Relaxed surfaces of BaNb4O6 (P4/mmm)

Miller indices refer to the conventional cell with roughly a = 4.2 Å, c = 8.3 Å. A slab's termination, or an adsorbate's site, needn't be the most stable one. Unless it was free, the lattice is the bulk crystal's, which may come from another functional.

A (100) slab (3 Ba, 12 Nb and 18 O atoms), relaxed in r2SCAN with the first 11 atoms held:
33
Lattice="4.1925 0 0 0 8.2152 0 0 0 26.2813" pbc="T T F"
O 2.096 0 12.093
O 0 1.997 12.093
Nb 2.096 2.083 12.093
Nb 0 4.108 12.093
Nb 2.096 6.132 12.093
O 0 6.219 12.093
Ba 0 0 14.189
O 2.096 1.997 14.189
O 0 4.108 14.189
Nb 2.096 4.108 14.189
O 2.096 6.219 14.189
O 0 2.032 7.73
O 0 6.184 7.73
O 2.096 0 8.02
Nb 2.096 2.054 7.967
Nb 0 4.108 7.953
Nb 2.096 6.161 7.967
Nb 2.096 4.108 9.908
Ba 0 0 9.952
O 2.096 1.997 9.96
O 0 4.108 9.963
O 2.096 6.219 9.96
O 0 1.99 16.259
O 0 6.225 16.259
O 2.096 0 16.364
Nb 2.096 2.101 16.35
Nb 0 4.108 16.356
Nb 2.096 6.114 16.35
Ba 0 0 18.246
O 2.096 2 18.345
Nb 2.096 4.108 18.285
O 2.096 6.215 18.345
O 0 4.108 18.405

A (311) slab (8 Ba, 32 Nb and 48 O atoms), relaxed in r2SCAN with the first 33 atoms held:
88
Lattice="9.2231 0 0 -3.5059 11.9618 0 0 0 25.9527" pbc="T T F"
Ba 0 1.469 11.172
Nb 4.612 1.469 11.172
Nb -1.753 7.45 11.172
O 2.859 7.45 11.172
O 6.492 0.571 11.508
O 0.127 6.552 11.508
Nb 4.714 6.563 11.504
O 0.153 11.682 11.827
Nb -0.903 4.84 12.149
O 3.684 4.852 12.145
O -2.68 10.832 12.145
O 0.953 3.953 12.481
Nb 5.564 3.953 12.481
Nb -0.8 9.934 12.481
Ba 3.812 9.934 12.481
Nb 2.808 3.066 12.813
O 7.445 3.054 12.817
O 1.08 9.035 12.817
O -1.753 8.185 13.135
Nb 6.415 1.342 13.458
O 1.778 1.354 13.454
O 4.637 7.335 13.454
Nb 3.659 0.455 13.79
O 8.27 0.455 13.79
Ba 1.906 6.436 13.79
Nb 6.517 6.436 13.79
O -0.826 5.538 14.126
Nb -2.603 11.53 14.122
O 2.033 11.518 14.126
O 5.564 4.688 14.444
O 2.731 3.838 14.762
Nb 1.003 9.807 14.767
O 5.59 9.818 14.762
O 3.871 2.637 7.745
O 0.076 10.06 7.933
O 6.511 9.168 8.37
O 1.076 2.7 8.487
Nb -0.789 3.067 8.546
Nb -0.779 8.444 8.626
Nb 5.546 2.377 8.65
Ba 3.95 8.41 8.69
O 7.506 1.446 8.848
O 1.065 7.499 8.942
Nb 2.816 1.582 8.995
O -1.772 6.681 9.205
O 4.623 5.932 9.545
O -1.776 11.882 9.524
Nb 0.112 10.906 9.671
Nb 2.907 11.864 9.665
Nb 6.445 5.096 9.805
O 4.653 10.82 9.833
Ba 1.971 5.113 9.88
Nb -2.606 10.063 10.096
O 2.01 10.068 10.12
O -0.831 4.074 10.195
O 5.564 3.231 10.485
O 2.721 2.411 10.824
Nb 0.967 8.338 10.774
O 5.581 8.351 10.889
Ba -0.049 3.048 14.938
Nb -1.764 8.91 15.107
Nb 4.631 2.931 15.172
O 2.852 8.905 15.198
O 0.118 8.016 15.418
O 6.51 2.018 15.486
Nb 4.764 8.036 15.54
O 3.652 1.197 15.798
O 0.774 0.318 16.085
Nb -0.919 6.326 16.234
Nb 5.614 5.393 16.334
O 3.747 6.315 16.254
Ba 3.724 11.304 16.377
Nb -0.735 11.359 16.432
O 1.085 5.594 16.475
Nb 2.819 4.519 16.618
O 1.062 10.458 16.713
O 7.508 4.523 16.788
O -1.723 9.713 17.061
Nb 6.361 2.881 17.331
O 1.681 2.995 17.402
O 4.667 8.791 17.441
Ba 1.772 7.99 17.587
Nb 6.6 8.086 17.612
Nb 0.695 1.409 17.665
Nb 3.626 2.041 17.651
O 8.06 1.678 17.865
O -0.844 7.177 18.021
O 5.288 1.849 18.589

A (311) slab (8 Ba, 32 Nb and 48 O atoms), relaxed in r2SCAN with the first 34 atoms held:
88
Lattice="9.2231 0 0 -3.5059 11.9618 0 0 0 26.9435" pbc="T T F"
O 0.153 11.682 11.508
Nb -0.903 4.84 11.831
O 3.684 4.852 11.827
O -2.68 10.832 11.827
O 0.953 3.953 12.163
Nb 5.564 3.953 12.163
Nb -0.8 9.934 12.163
Ba 3.812 9.934 12.163
Nb 2.808 3.066 12.495
O 7.445 3.054 12.499
O 1.08 9.035 12.499
O -1.753 8.185 12.817
Nb 6.415 1.342 13.14
O 1.778 1.354 13.135
O 4.637 7.335 13.135
Nb 3.659 0.455 13.472
O 8.27 0.455 13.472
Ba 1.906 6.436 13.472
Nb 6.517 6.436 13.472
O -0.826 5.538 13.808
Nb -2.603 11.53 13.804
O 2.033 11.518 13.808
O 5.564 4.688 14.126
O 2.731 3.838 14.444
Nb 1.003 9.807 14.449
O 5.59 9.818 14.444
Ba 0 2.939 14.781
Nb 4.612 2.939 14.781
Nb -1.753 8.92 14.781
O 2.859 8.92 14.781
O 6.492 2.04 15.117
O 0.127 8.021 15.117
Nb 4.714 8.033 15.112
O 3.659 1.19 15.435
O -2.671 9.135 7.919
Ba 3.973 8.236 8.343
Nb -0.894 8.247 8.373
O 1.055 7.579 8.533
O -1.764 6.599 8.9
O 4.67 5.865 9.25
O 4.691 10.972 9.225
O -1.712 11.761 9.216
Nb 2.926 11.597 9.53
Nb 0.031 10.987 9.623
Nb 6.536 4.937 9.688
Ba 1.885 5.015 9.678
Nb -2.549 10.019 9.69
O 2.007 9.98 9.784
O -0.81 4.078 9.944
O 5.549 3.23 10.181
Nb 0.948 8.308 10.438
O 5.556 8.355 10.529
O 2.737 2.47 10.556
O 2.845 7.417 10.747
Ba 0.191 1.507 10.796
Nb 4.537 1.628 10.823
Nb -1.782 7.425 10.838
O 6.506 0.62 11.179
Nb 4.729 6.516 11.162
O 0.136 6.562 11.226
O 0.844 0.349 15.733
Nb -0.936 6.267 15.822
Ba 3.814 11.437 15.82
O 3.611 6.325 15.855
O 0.982 5.457 16.089
Nb -0.786 11.428 16.166
Nb 2.739 4.46 16.31
Nb 5.483 5.433 16.279
O 7.394 4.491 16.428
O 1.145 10.538 16.451
O -1.663 9.643 16.786
Nb 6.467 2.756 16.957
O 4.718 8.998 17.018
O 1.782 2.848 17.181
O 8.265 1.839 17.255
Nb 3.628 1.938 17.318
Ba 1.72 7.943 17.361
Nb 6.531 7.874 17.502
O -0.829 7.118 17.598
Nb 0.84 0.943 17.675
O 5.525 1.301 18.026
O 5.602 6.277 18.034
Nb 1.066 11.453 18.258
Nb 4.742 10.188 18.591
O 2.888 10.446 18.644
Nb -1.552 10.481 18.639
O -3.226 11.588 19.195
O 0.159 10.246 19.494

A (201) slab (6 Ba, 24 Nb and 36 O atoms), relaxed in r2SCAN with the first 27 atoms held:
66
Lattice="4.1925 0 0 0 16.9568 0 0 0 27.4934" pbc="T T F"
Nb 2.096 5.423 11.447
O 0 5.507 11.469
O 2.096 13.986 11.469
O 2.096 7.442 11.962
Ba 0 15.92 11.962
O 2.096 0.898 12.456
O 0 9.376 12.456
Nb 2.096 9.46 12.477
O 0 2.943 12.978
Nb 2.096 2.943 12.978
Nb 0 11.422 12.978
O 2.096 4.989 13.5
Nb 2.096 13.384 13.478
O 0 13.467 13.5
Ba 0 6.924 13.994
O 2.096 15.402 13.994
O 0 0.38 14.487
Nb 2.096 0.464 14.509
O 2.096 8.858 14.487
Nb 0 2.425 15.009
O 0 10.904 15.009
Nb 2.096 10.904 15.009
Nb 2.096 4.387 15.51
O 0 4.471 15.531
O 2.096 12.949 15.531
O 2.096 6.405 16.025
Ba 0 14.884 16.025
O 2.096 8.667 8.043
Ba 0 0.304 8.067
O 0 10.658 8.182
O 2.096 1.931 8.398
Nb 2.096 10.453 8.466
O 0 3.966 8.901
Nb 2.096 3.94 9.027
Nb 0 12.551 8.994
O 0 14.638 9.327
O 2.096 5.928 9.493
Nb 2.096 14.392 9.492
Ba 0 7.675 9.561
O 2.096 16.454 9.646
O 0 1.39 10.444
Nb 2.096 1.548 10.418
O 2.096 9.943 10.384
Nb 0 3.475 10.9
O 0 11.971 10.924
Nb 2.096 11.959 10.899
O 0 8.322 16.46
Nb 2.096 8.439 16.528
O 2.096 16.864 16.548
O 0 1.898 17.046
Nb 2.096 1.933 17.119
Nb 0 10.352 17.102
O 0 12.438 17.501
O 2.096 3.996 17.694
Nb 2.096 12.51 17.722
Ba 0 6.031 17.948
O 2.096 14.465 17.91
O 2.096 7.733 18.485
Nb 2.096 16.43 18.499
O 0 16.292 18.706
Nb 2.096 9.704 18.917
Nb 0 1.37 18.981
O 0 9.724 19.038
O 2.096 11.714 19.373
Nb 2.096 3.1 19.526
O 0 3.252 19.885

A (201) slab (6 Ba, 24 Nb and 36 O atoms), relaxed in r2SCAN with the first 25 atoms held:
66
Lattice="4.1925 0 0 0 16.9568 0 0 0 27.987" pbc="T T F"
Nb 2.096 13.384 11.941
O 2.096 4.989 11.962
O 0 13.467 11.962
Ba 0 6.924 12.456
O 2.096 15.402 12.456
O 0 0.38 12.95
O 2.096 8.858 12.95
Nb 2.096 0.464 12.971
Nb 0 2.425 13.472
O 0 10.904 13.472
Nb 2.096 10.904 13.472
Nb 2.096 4.387 13.972
O 0 4.471 13.994
O 2.096 12.949 13.994
O 2.096 6.405 14.487
Ba 0 14.884 14.487
O 0 8.34 14.981
Nb 2.096 8.424 15.002
O 2.096 16.818 14.981
O 0 1.907 15.503
Nb 2.096 1.907 15.503
Nb 0 10.385 15.503
O 2.096 3.952 16.025
Nb 2.096 12.347 16.003
O 0 12.431 16.025
O 2.096 6.285 8.033
Ba 0 8.072 8.463
O 2.096 16.594 8.503
O 0 1.594 8.73
O 2.096 9.83 8.922
Nb 2.096 1.403 9.016
O 0 11.903 9.391
Nb 0 3.504 9.503
Nb 2.096 11.831 9.508
Nb 2.096 5.562 9.707
O 0 5.571 9.792
O 2.096 13.851 9.993
Ba 0 15.569 9.986
O 2.096 7.413 10.529
O 2.096 0.939 10.899
O 0 9.349 10.95
Nb 2.096 9.475 10.929
O 0 2.996 11.44
Nb 2.096 3.033 11.415
Nb 0 11.423 11.385
Ba 0 5.894 16.53
O 2.096 14.359 16.555
O 2.096 7.842 17.042
O 0 16.327 16.983
Nb 2.096 16.411 17.041
O 0 9.841 17.539
Nb 0 1.414 17.646
Nb 2.096 9.876 17.613
O 0 3.484 17.993
Nb 2.096 3.485 17.973
O 2.096 11.948 18.188
Ba 0 13.937 18.414
O 2.096 5.407 18.499
Nb 2.096 7.398 18.998
O 2.096 15.701 19
O 0 7.271 19.178
Nb 2.096 0.649 19.439
Nb 0 9.307 19.475
O 0 0.787 19.624
Nb 2.096 11.034 20.02
O 0 11.193 20.375

A (211) slab (6 Ba, 24 Nb and 36 O atoms), relaxed in r2SCAN with the first 25 atoms held:
66
Lattice="9.2231 0 0 3.8115 8.5649 0 0 0 26.7931" pbc="T T F"
O 1.778 2.287 11.556
Nb 6.415 2.276 11.562
O 8.398 6.524 11.581
Nb 3.659 1.45 12.026
O 8.27 1.45 12.026
O 5.564 5.733 12.026
Nb 0.903 0.624 12.489
O 5.539 0.613 12.495
O 2.731 4.941 12.47
Nb 4.612 4.104 12.94
Ba 9.223 4.104 12.94
O 6.492 3.268 13.409
O 3.684 7.595 13.384
Nb 8.321 7.584 13.39
O 3.659 2.476 13.854
Nb 5.564 6.759 13.854
O 10.176 6.759 13.854
O 0.826 1.685 14.298
Nb 2.808 5.933 14.317
O 7.445 5.922 14.323
Nb 2.706 0.848 14.768
Ba 7.317 0.848 14.768
O 4.586 0.011 15.237
Nb 6.415 4.328 15.218
O 11.002 4.339 15.212
O 5.59 8.042 7.54
O 8.934 6.74 8.056
O 5.527 3.562 8.399
O 12.059 8.005 8.427
Nb 7.272 7.933 8.456
Nb 10.197 8.206 8.457
O 2.715 2.781 8.955
Nb 4.659 7.085 8.972
Nb 4.58 2.072 9.177
Ba 9.359 2.071 9.326
O 3.681 5.503 9.745
O 6.406 1.047 9.83
Nb 8.382 5.682 9.763
Nb 5.644 4.642 10.021
O 3.576 0.43 10.176
O 10.125 4.657 10.193
Nb 2.815 3.882 10.588
O 7.499 3.853 10.591
O 4.599 8.217 10.636
Nb 6.486 7.303 11.076
Ba 11.172 7.3 11.363
Nb 3.662 3.481 15.695
O 5.559 7.776 15.693
O 8.265 3.516 15.76
O 5.567 2.638 16.143
Nb 10.181 2.731 16.226
O 11.902 6.937 16.165
Nb 4.674 6.061 16.597
Ba 9.025 6.162 16.636
O 6.463 5.231 17.042
Nb 4.453 1.132 17.219
O 9.12 1.176 17.164
Nb 1.876 0.204 17.451
O 3.692 4.574 17.51
Nb 12.017 8.173 17.634
O 6.438 0.274 17.822
O 10.07 3.724 18.005
O 7.425 8.047 17.953
Ba 7.143 3.042 18.333
Nb 2.774 3.053 18.288
O 4.576 2.263 18.841

A (312) slab (9 Ba, 36 Nb and 54 O atoms), relaxed in r2SCAN with the first 37 atoms held:
99
Lattice="10.1313 0 0 3.1916 11.2965 0 0 0 28.4521" pbc="T T F"
Nb 3.424 2.103 12.324
Nb 4.198 4.913 12.333
Nb 4.972 7.723 12.343
Nb 10.86 10.561 12.333
O 7.645 3.918 12.947
O 4.175 9.567 12.947
O 1.735 1.066 12.964
O 6.801 1.066 12.964
O 2.486 3.861 12.982
Ba 8.396 6.714 12.964
O 9.148 9.51 12.982
Nb 0.046 0.028 13.604
Nb 5.933 2.867 13.595
Nb 1.689 5.706 13.586
Nb 2.463 8.515 13.595
O 4.221 1.815 14.244
O 9.38 1.872 14.208
O 5.066 4.668 14.226
O 10.131 4.668 14.226
O 5.91 7.521 14.208
O 10.883 7.464 14.244
Ba 6.661 10.316 14.226
Nb 10.086 9.308 14.848
Nb 7.668 0.821 14.857
Nb 8.442 3.63 14.866
Nb 4.198 6.469 14.857
Ba 1.735 2.622 15.488
O 2.486 5.417 15.505
O 7.645 5.474 15.47
O 3.331 8.27 15.488
O 8.396 8.27 15.488
O 4.175 11.123 15.47
O 9.148 11.066 15.505
Nb 5.159 1.613 16.11
Nb 5.933 4.423 16.119
Nb 6.707 7.232 16.128
Nb 12.595 10.071 16.119
O 7.375 0.611 7.852
Nb 8.896 11.227 8.678
O 4.886 1.593 9.205
O 7.398 9.931 9.17
O 12.455 10.172 9.192
O 5.762 4.506 9.261
Ba 6.432 7.111 9.276
Nb 8.196 0.498 9.582
Nb 4.185 3.37 9.945
Nb 10.969 9.092 9.883
O 8.445 5.157 10.117
Nb 9.934 6.324 10.127
O 7.643 2.339 10.443
O 3.326 5.153 10.443
O 4.254 7.953 10.433
O 9.101 7.991 10.351
Ba 4.894 10.761 10.467
O 2.469 2.321 10.559
Nb 6.661 4.073 10.95
Nb 2.636 6.929 11.017
Nb 8.337 9.829 11
Nb 5.885 1.327 11.059
O 9.388 0.326 11.696
O 10.918 5.868 11.707
O 5.955 5.96 11.704
O 11.749 8.744 11.687
O 6.655 8.751 11.662
O 4.213 0.234 11.772
Ba 10.147 2.991 11.757
Ba 10.229 6.194 16.59
O 8.539 0.584 16.74
O 9.461 3.415 16.705
O 4.254 3.362 16.784
O 5.93 9.114 16.76
O 10.851 9.055 16.815
O 3.456 0.564 16.914
Nb 4.866 10.824 17.318
Nb 7.729 2.403 17.419
Nb 3.442 5.252 17.434
Nb 4.266 8.05 17.532
O 6.038 1.32 17.997
O 1.834 4.012 17.992
O 2.472 7.034 18.026
O 7.699 7.022 17.982
Ba 8.348 9.836 17.954
O 6.861 4.162 18.077
O 1.105 1.269 18.398
Nb 9.397 0.356 18.542
Nb 10.196 3.116 18.545
Nb 11.83 8.892 18.542
Nb 5.857 5.991 18.745
Ba 3.636 2.304 19.243
O 4.309 4.858 19.203
O 9.612 4.954 19.205
O 5.138 7.704 19.249
O 10.031 8.059 19.425
Nb 8.826 6.629 19.493
O 11.158 10.565 19.576
Nb 6.844 0.948 19.816
Nb 7.857 3.759 19.813
O 5.175 0.183 20.105
O 6.807 2.521 20.912

A (211) slab (6 Ba, 24 Nb and 36 O atoms), relaxed in r2SCAN with the first 28 atoms held:
66
Lattice="9.2231 0 0 3.8115 8.5649 0 0 0 27.2374" pbc="T T F"
O 1.778 2.287 11.556
Nb 6.415 2.276 11.562
O 8.398 6.524 11.581
Nb 3.659 1.45 12.026
O 8.27 1.45 12.026
O 5.564 5.733 12.026
Nb 0.903 0.624 12.489
O 5.539 0.613 12.495
O 2.731 4.941 12.47
Nb 4.612 4.104 12.94
Ba 9.223 4.104 12.94
O 6.492 3.268 13.409
O 3.684 7.595 13.384
Nb 8.321 7.584 13.39
O 3.659 2.476 13.854
Nb 5.564 6.759 13.854
O 10.176 6.759 13.854
O 0.826 1.685 14.298
Nb 2.808 5.933 14.317
O 7.445 5.922 14.323
Nb 2.706 0.848 14.768
Ba 7.317 0.848 14.768
O 4.586 0.011 15.237
Nb 6.415 4.328 15.218
O 11.002 4.339 15.212
Nb 3.659 3.502 15.681
O 8.27 3.502 15.681
O 5.564 7.785 15.681
O 5.855 7.852 7.496
O 12.306 8.199 8.209
Nb 10.446 8.502 8.345
Nb 7.509 7.821 8.467
O 9.451 6.945 8.792
O 2.754 2.782 8.874
Nb 4.774 7.053 8.895
Nb 4.478 1.996 9.228
Ba 9.418 2.065 9.329
O 6.55 1.221 9.732
O 3.639 5.542 9.716
Nb 8.326 5.567 9.846
O 3.703 0.375 10.184
O 10.098 4.6 10.223
Nb 5.55 4.717 10.255
O 7.425 3.846 10.563
Nb 2.837 3.89 10.597
O 4.629 8.208 10.583
Nb 6.493 7.329 11.038
Ba 11.17 7.276 11.287
O 5.583 2.645 16.101
O 11.934 6.956 16.106
Nb 10.166 2.734 16.183
Nb 4.703 6.028 16.611
Ba 9.021 6.141 16.655
O 9.123 1.135 17.048
O 6.496 5.218 17.052
Nb 4.493 1.125 17.172
O 3.671 4.58 17.484
Nb 11.988 8.164 17.57
Nb 1.908 0.337 17.676
O 6.449 0.249 17.9
O 10.056 3.78 17.873
O 7.47 8.042 17.883
Nb 2.71 2.907 18.341
Ba 7.145 3.035 18.361
O 4.63 2.296 18.748
O 1.825 1.413 19.267

A (111) slab (4 Ba, 16 Nb and 24 O atoms), relaxed in r2SCAN with the first 18 atoms held:
44
Lattice="5.9291 0 0 2.9645 8.7337 0 0 0 26.2764" pbc="T T F"
O 1.482 0.369 11.366
O 4.447 0.369 11.366
Nb 5.929 4.762 11.376
Nb 1.482 2.354 12.083
Nb 4.447 2.354 12.083
Ba 2.965 6.721 12.083
O 5.929 6.721 12.083
O 1.482 4.34 12.799
O 4.447 4.34 12.799
Nb 5.929 8.681 12.79
O 5.929 1.851 13.477
Nb 2.965 3.755 14.164
O 4.447 8.096 14.155
O 7.411 8.096 14.155
Nb 1.482 1.348 14.871
Nb 4.447 1.348 14.871
O 2.965 5.715 14.871
Ba 5.929 5.715 14.871
O 5.929 3.858 7.986
O 1.484 1.407 8.686
O 4.445 1.407 8.686
Nb 2.965 5.849 9.01
O 2.965 7.744 9.063
Nb 1.405 3.304 9.199
Nb 4.524 3.304 9.199
Ba 5.929 8.13 9.185
Nb 5.929 1.024 9.941
O 4.482 5.374 10.039
O 7.376 5.374 10.039
O 2.965 2.877 10.691
O 1.494 3.343 15.611
O 4.435 3.343 15.611
Nb 2.965 7.695 15.567
O 2.965 0.806 16.264
O 4.416 7.076 16.936
O 7.442 7.076 16.936
Nb 5.929 2.682 17.012
Nb 1.465 0.453 17.687
Nb 4.464 0.453 17.687
Ba 2.965 4.357 17.769
O 5.929 4.73 17.885
Nb 5.929 6.646 17.99
O 1.486 2.274 18.319
O 4.443 2.274 18.319
